Relaxed structures: Sc7InO12

In Sc7InO12, every Sc atom was replaced by Al, Y or Lu. Each began in the structure of Sc7InO12, and the atoms and the lattice relaxed within its symmetry.

Sc7InO12 (Pm), relaxed in r2SCAN+rVV10:
{"group": "Pm", "cell": {"a": 5.599, "b": 3.056, "c": 12.197, "beta": 90.1}, "sites": [["In", "1a", 0.6827, 0, 0.6925], ["O", "1a", 0.0275, 0, 0.596], ["O", "1a", 0.1348, 0, 0.2206], ["O", "1a", 0.3657, 0, 0.4316], ["O", "1a", 0.5175, 0, 0.9046], ["O", "1a", 0.6371, 0, 0.2787], ["O", "1a", 0.8642, 0, 0.0662], ["O", "1b", 0.1338, 0.5, 0.9389], ["O", "1b", 0.3598, 0.5, 0.7214], ["O", "1b", 0.473, 0.5, 0.1093], ["O", "1b", 0.6281, 0.5, 0.5592], ["O", "1b", 0.8671, 0.5, 0.7843], ["O", "1b", 0.973, 0.5, 0.392], ["Sc", "1a", 0.1865, 0, 0.8084], ["Sc", "1a", 0.2613, 0, 0.0518], ["Sc", "1a", 0.7615, 0, 0.4467], ["Sc", "1b", 0.2394, 0.5, 0.5447], ["Sc", "1b", 0.3245, 0.5, 0.2995], ["Sc", "1b", 0.7386, 0.5, 0.9547], ["Sc", "1b", 0.8237, 0.5, 0.199]]}

Al7InO12 (Pm), relaxed in PBEsol (doubtful: two programs disagree under PBEsol):
{"group": "Pm", "cell": {"a": 5.444, "b": 2.872, "c": 14.687, "beta": 91.55}, "sites": [["Al", "1a", 0.175, 0, 0.6623], ["Al", "1a", 0.3077, 0, 0.3556], ["Al", "1a", 0.6888, 0, 0.8452], ["Al", "1a", 0.828, 0, 0.1279], ["Al", "1b", 0.1876, 0.5, 0.8633], ["Al", "1b", 0.3255, 0.5, 0.1531], ["Al", "1b", 0.6705, 0.5, 0.6443], ["In", "1b", 0.7917, 0.5, 0.3398], ["O", "1a", 0.1445, 0, 0.0956], ["O", "1a", 0.3694, 0, 0.8908], ["O", "1a", 0.3894, 0, 0.2371], ["O", "1a", 0.5995, 0, 0.4101], ["O", "1a", 0.8486, 0, 0.6172], ["O", "1a", 0.897, 0, 0.2459], ["O", "1b", 0.1231, 0.5, 0.744], ["O", "1b", 0.1543, 0.5, 0.3896], ["O", "1b", 0.3546, 0.5, 0.6074], ["O", "1b", 0.6264, 0.5, 0.7645], ["O", "1b", 0.6416, 0.5, 0.1042], ["O", "1b", 0.877, 0.5, 0.902]]}

Al7InO12 (Pm), relaxed in r2SCAN+rVV10:
{"group": "Pm", "cell": {"a": 5.443, "b": 2.858, "c": 13.985, "beta": 91.27}, "sites": [["Al", "1a", 0.1831, 0, 0.6578], ["Al", "1a", 0.3017, 0, 0.3653], ["Al", "1a", 0.6942, 0, 0.8467], ["Al", "1a", 0.8217, 0, 0.1209], ["Al", "1b", 0.1934, 0.5, 0.8685], ["Al", "1b", 0.3191, 0.5, 0.1518], ["Al", "1b", 0.6786, 0.5, 0.6361], ["In", "1b", 0.7842, 0.5, 0.3433], ["O", "1a", 0.1402, 0, 0.0908], ["O", "1a", 0.3766, 0, 0.895], ["O", "1a", 0.3778, 0, 0.2404], ["O", "1a", 0.5942, 0, 0.4189], ["O", "1a", 0.8593, 0, 0.61], ["O", "1a", 0.8833, 0, 0.2446], ["O", "1b", 0.1335, 0.5, 0.7436], ["O", "1b", 0.1441, 0.5, 0.3972], ["O", "1b", 0.3629, 0.5, 0.6003], ["O", "1b", 0.6331, 0.5, 0.0993], ["O", "1b", 0.6374, 0.5, 0.7622], ["O", "1b", 0.8815, 0.5, 0.9072]]}

Y7InO12 (Pm), unstable to distortion according to a learned potential, relaxed in r2SCAN:
{"group": "Pm", "cell": {"a": 5.959, "b": 3.298, "c": 12.999, "beta": 90.94}, "sites": [["In", "1a", 0.708, 0, 0.6857], ["O", "1a", 0.0327, 0, 0.6049], ["O", "1a", 0.1228, 0, 0.2213], ["O", "1a", 0.371, 0, 0.4381], ["O", "1a", 0.5045, 0, 0.9066], ["O", "1a", 0.63, 0, 0.2817], ["O", "1a", 0.8551, 0, 0.0633], ["O", "1b", 0.1251, 0.5, 0.9341], ["O", "1b", 0.3729, 0.5, 0.72], ["O", "1b", 0.4626, 0.5, 0.1144], ["O", "1b", 0.6455, 0.5, 0.5653], ["O", "1b", 0.8541, 0.5, 0.7756], ["O", "1b", 0.9804, 0.5, 0.3947], ["Y", "1a", 0.1949, 0, 0.8016], ["Y", "1a", 0.2531, 0, 0.0508], ["Y", "1a", 0.768, 0, 0.4476], ["Y", "1b", 0.2522, 0.5, 0.5507], ["Y", "1b", 0.3192, 0.5, 0.3009], ["Y", "1b", 0.734, 0.5, 0.9466], ["Y", "1b", 0.8137, 0.5, 0.1962]]}

Y7InO12 (Pm), unstable to distortion according to a learned potential, relaxed in PBEsol:
{"group": "Pm", "cell": {"a": 5.915, "b": 3.283, "c": 12.891, "beta": 90.93}, "sites": [["In", "1a", 0.7025, 0, 0.6871], ["O", "1a", 0.0331, 0, 0.6057], ["O", "1a", 0.1234, 0, 0.2212], ["O", "1a", 0.3702, 0, 0.4376], ["O", "1a", 0.5038, 0, 0.906], ["O", "1a", 0.6302, 0, 0.2816], ["O", "1a", 0.8553, 0, 0.0636], ["O", "1b", 0.1255, 0.5, 0.9341], ["O", "1b", 0.3745, 0.5, 0.72], ["O", "1b", 0.4641, 0.5, 0.1145], ["O", "1b", 0.6447, 0.5, 0.5641], ["O", "1b", 0.8564, 0.5, 0.7766], ["O", "1b", 0.9807, 0.5, 0.3937], ["Y", "1a", 0.1916, 0, 0.8009], ["Y", "1a", 0.2531, 0, 0.0506], ["Y", "1a", 0.7677, 0, 0.4479], ["Y", "1b", 0.2516, 0.5, 0.55], ["Y", "1b", 0.3215, 0.5, 0.3003], ["Y", "1b", 0.7334, 0.5, 0.9475], ["Y", "1b", 0.8165, 0.5, 0.1971]]}

Y7InO12 (Pm), unstable to distortion according to a learned potential, relaxed in r2SCAN+rVV10:
{"group": "Pm", "cell": {"a": 5.937, "b": 3.29, "c": 12.93, "beta": 90.9}, "sites": [["In", "1a", 0.7018, 0, 0.6872], ["O", "1a", 0.032, 0, 0.6067], ["O", "1a", 0.124, 0, 0.2211], ["O", "1a", 0.3706, 0, 0.4381], ["O", "1a", 0.5041, 0, 0.905], ["O", "1a", 0.6308, 0, 0.2818], ["O", "1a", 0.8557, 0, 0.0633], ["O", "1b", 0.1252, 0.5, 0.9338], ["O", "1b", 0.3751, 0.5, 0.7199], ["O", "1b", 0.4649, 0.5, 0.1138], ["O", "1b", 0.6453, 0.5, 0.565], ["O", "1b", 0.8546, 0.5, 0.7759], ["O", "1b", 0.9816, 0.5, 0.3945], ["Y", "1a", 0.1901, 0, 0.8005], ["Y", "1a", 0.2536, 0, 0.0502], ["Y", "1a", 0.768, 0, 0.4484], ["Y", "1b", 0.251, 0.5, 0.5504], ["Y", "1b", 0.3218, 0.5, 0.3007], ["Y", "1b", 0.733, 0.5, 0.947], ["Y", "1b", 0.8168, 0.5, 0.1967]]}

Lu7InO12 (Pm), unstable to distortion according to a learned potential, relaxed in PBEsol:
{"group": "Pm", "cell": {"a": 5.812, "b": 3.213, "c": 12.648, "beta": 90.7}, "sites": [["In", "1a", 0.6937, 0, 0.6891], ["Lu", "1a", 0.1877, 0, 0.8027], ["Lu", "1a", 0.2553, 0, 0.051], ["Lu", "1a", 0.7659, 0, 0.4477], ["Lu", "1b", 0.248, 0.5, 0.5487], ["Lu", "1b", 0.3247, 0.5, 0.3003], ["Lu", "1b", 0.7351, 0.5, 0.9497], ["Lu", "1b", 0.8211, 0.5, 0.1978], ["O", "1a", 0.0301, 0, 0.6034], ["O", "1a", 0.1272, 0, 0.2208], ["O", "1a", 0.3688, 0, 0.4357], ["O", "1a", 0.5061, 0, 0.9049], ["O", "1a", 0.6326, 0, 0.2811], ["O", "1a", 0.8583, 0, 0.0645], ["O", "1b", 0.1277, 0.5, 0.9352], ["O", "1b", 0.37, 0.5, 0.7196], ["O", "1b", 0.4693, 0.5, 0.1128], ["O", "1b", 0.6393, 0.5, 0.5623], ["O", "1b", 0.8585, 0.5, 0.7796], ["O", "1b", 0.9806, 0.5, 0.393]]}

Lu7InO12 (Pm), unstable to distortion according to a learned potential, relaxed in r2SCAN+rVV10:
{"group": "Pm", "cell": {"a": 5.82, "b": 3.212, "c": 12.644, "beta": 90.67}, "sites": [["In", "1a", 0.6915, 0, 0.6897], ["Lu", "1a", 0.1852, 0, 0.8021], ["Lu", "1a", 0.2559, 0, 0.0504], ["Lu", "1a", 0.7661, 0, 0.4483], ["Lu", "1b", 0.2472, 0.5, 0.5489], ["Lu", "1b", 0.3255, 0.5, 0.3005], ["Lu", "1b", 0.7346, 0.5, 0.9495], ["Lu", "1b", 0.822, 0.5, 0.1975], ["O", "1a", 0.0294, 0, 0.6046], ["O", "1a", 0.1282, 0, 0.2207], ["O", "1a", 0.3692, 0, 0.4362], ["O", "1a", 0.5066, 0, 0.9037], ["O", "1a", 0.6335, 0, 0.2813], ["O", "1a", 0.8588, 0, 0.0642], ["O", "1b", 0.1275, 0.5, 0.935], ["O", "1b", 0.3704, 0.5, 0.7196], ["O", "1b", 0.4702, 0.5, 0.1121], ["O", "1b", 0.6398, 0.5, 0.5631], ["O", "1b", 0.8571, 0.5, 0.779], ["O", "1b", 0.9814, 0.5, 0.3936]]}

Lu7InO12 (Pm), held on the lattice of Sc7InO12, relaxed in r2SCAN:
{"group": "Pm", "cell": {"a": 5.607, "b": 3.061, "c": 12.28, "beta": 90.14}, "sites": [["In", "1a", 0.6678, 0, 0.6957], ["Lu", "1a", 0.1637, 0, 0.7994], ["Lu", "1a", 0.2585, 0, 0.0479], ["Lu", "1a", 0.7659, 0, 0.4512], ["Lu", "1b", 0.2434, 0.5, 0.5483], ["Lu", "1b", 0.3387, 0.5, 0.2999], ["Lu", "1b", 0.7332, 0.5, 0.9516], ["Lu", "1b", 0.8372, 0.5, 0.1991], ["O", "1a", 0.0206, 0, 0.6094], ["O", "1a", 0.1338, 0, 0.2192], ["O", "1a", 0.3694, 0, 0.4353], ["O", "1a", 0.5044, 0, 0.8965], ["O", "1a", 0.6368, 0, 0.282], ["O", "1a", 0.8629, 0, 0.0652], ["O", "1b", 0.1273, 0.5, 0.9335], ["O", "1b", 0.3703, 0.5, 0.719], ["O", "1b", 0.4822, 0.5, 0.1104], ["O", "1b", 0.6375, 0.5, 0.5643], ["O", "1b", 0.8569, 0.5, 0.7802], ["O", "1b", 0.9894, 0.5, 0.3918]]}

Lu7InO12 (Pm), held on the lattice of Sc7InO12, relaxed in PBEsol:
{"group": "Pm", "cell": {"a": 5.582, "b": 3.05, "c": 12.19, "beta": 90.11}, "sites": [["In", "1a", 0.6648, 0, 0.6965], ["Lu", "1a", 0.1612, 0, 0.799], ["Lu", "1a", 0.2587, 0, 0.0479], ["Lu", "1a", 0.7662, 0, 0.4514], ["Lu", "1b", 0.243, 0.5, 0.5478], ["Lu", "1b", 0.3413, 0.5, 0.2993], ["Lu", "1b", 0.733, 0.5, 0.9523], ["Lu", "1b", 0.8399, 0.5, 0.1999], ["O", "1a", 0.0197, 0, 0.6096], ["O", "1a", 0.1348, 0, 0.2193], ["O", "1a", 0.3693, 0, 0.4347], ["O", "1a", 0.5036, 0, 0.896], ["O", "1a", 0.6376, 0, 0.2818], ["O", "1a", 0.863, 0, 0.0657], ["O", "1b", 0.1275, 0.5, 0.9335], ["O", "1b", 0.3685, 0.5, 0.719], ["O", "1b", 0.4837, 0.5, 0.1109], ["O", "1b", 0.6367, 0.5, 0.5639], ["O", "1b", 0.8571, 0.5, 0.7807], ["O", "1b", 0.9904, 0.5, 0.3909]]}

Lu7InO12 (Pm), held on the lattice of Sc7InO12, relaxed in r2SCAN+rVV10:
{"group": "Pm", "cell": {"a": 5.599, "b": 3.056, "c": 12.199, "beta": 90.1}, "sites": [["In", "1a", 0.6645, 0, 0.6967], ["Lu", "1a", 0.1608, 0, 0.7989], ["Lu", "1a", 0.2591, 0, 0.0477], ["Lu", "1a", 0.7664, 0, 0.4517], ["Lu", "1b", 0.2427, 0.5, 0.5481], ["Lu", "1b", 0.3412, 0.5, 0.2995], ["Lu", "1b", 0.7329, 0.5, 0.952], ["Lu", "1b", 0.8398, 0.5, 0.1997], ["O", "1a", 0.0192, 0, 0.6097], ["O", "1a", 0.1355, 0, 0.2191], ["O", "1a", 0.3697, 0, 0.4352], ["O", "1a", 0.5043, 0, 0.8955], ["O", "1a", 0.6382, 0, 0.2819], ["O", "1a", 0.8634, 0, 0.0653], ["O", "1b", 0.1273, 0.5, 0.9335], ["O", "1b", 0.3685, 0.5, 0.7191], ["O", "1b", 0.4836, 0.5, 0.1105], ["O", "1b", 0.6369, 0.5, 0.5645], ["O", "1b", 0.8559, 0.5, 0.7801], ["O", "1b", 0.9902, 0.5, 0.3913]]}
